Relaxed surfaces of GeSSe (I212121)

Miller indices refer to the conventional cell with roughly a = 5.6 Å, b = 5.6 Å, c = 9.4 Å. A slab's termination, or an adsorbate's site, needn't be the most stable one. Unless it was free, the lattice is the bulk crystal's, which may come from another functional.

A (100) slab (28 Ge, 28 S and 28 Se atoms), relaxed in r2SCAN+rVV10 with the first 28 atoms held:
84
Lattice="9.3567 0 0 0 11.198 0 0 0 34.0982" pbc="T T F"
Ge 1.196 1.4 14.164
Ge 3.482 4.199 14.164
Ge 1.196 6.999 14.164
Ge 3.482 9.798 14.164
S 2.339 0 15.48
S 2.339 5.599 15.48
Se 0 2.829 15.606
Se 4.678 2.77 15.606
Se 0 8.428 15.606
Se 4.678 8.369 15.606
S 7.018 0 15.732
S 7.018 5.599 15.732
Ge 8.16 1.4 17.049
Ge 5.875 4.199 17.049
Ge 8.16 6.999 17.049
Ge 5.875 9.798 17.049
S 7.018 2.799 18.366
S 7.018 8.398 18.366
Se 4.678 0.029 18.492
Se 0 5.57 18.492
Se 4.678 5.628 18.492
Se 0 11.169 18.492
S 2.339 2.799 18.618
S 2.339 8.398 18.618
Ge 1.196 1.4 19.935
Ge 3.482 4.199 19.935
Ge 1.196 6.999 19.935
Ge 3.482 9.798 19.935
Se 0.693 5.414 6.551
Se 3.986 0.528 7.011
Ge 2.98 4.613 7.116
S 2.156 8.633 7.123
S 2.177 1.798 7.28
Ge 1.295 6.872 8.271
Ge 3.245 9.984 8.502
S 2.796 5.576 9.241
Ge 2.263 1.887 9.548
Se 4.883 8.587 9.473
Se 4.592 2.687 9.614
Se 9.155 8.175 9.577
S 7.199 0.073 9.931
S 6.885 5.388 9.933
Se 0.237 3.034 10.014
S 2.051 10.949 10.128
Ge 8.087 6.843 11.185
Ge 5.945 9.855 11.167
Ge 8.249 1.502 11.292
Ge 5.666 4.042 11.266
S 6.984 8.335 12.452
S 6.951 2.778 12.596
Se 4.582 5.597 12.648
Se 4.759 0.001 12.722
Se 0.018 5.55 12.702
Se 9.301 0.002 12.769
S 2.337 8.403 12.843
S 2.35 2.786 12.863
S 2.35 0.013 21.235
Se 9.301 2.798 21.329
S 2.337 5.594 21.255
Se 4.759 2.799 21.376
Se 0.018 8.447 21.396
S 6.951 0.022 21.502
Se 4.582 8.401 21.45
S 6.984 5.662 21.646
Ge 8.249 1.298 22.806
Ge 5.666 9.956 22.832
Ge 5.945 4.143 22.931
Ge 8.087 7.155 22.913
S 2.051 3.048 23.97
Se 0.237 10.964 24.085
S 7.199 2.727 24.167
S 6.885 8.61 24.165
Se 4.592 0.113 24.485
Se 9.155 5.822 24.521
Ge 2.263 0.913 24.551
Se 4.883 5.41 24.625
S 2.796 8.422 24.857
Ge 3.245 4.013 25.596
Ge 1.295 7.125 25.827
S 2.177 1.001 26.818
S 2.156 5.365 26.975
Ge 2.98 9.385 26.983
Se 3.986 2.271 27.087
Se 0.693 8.584 27.547
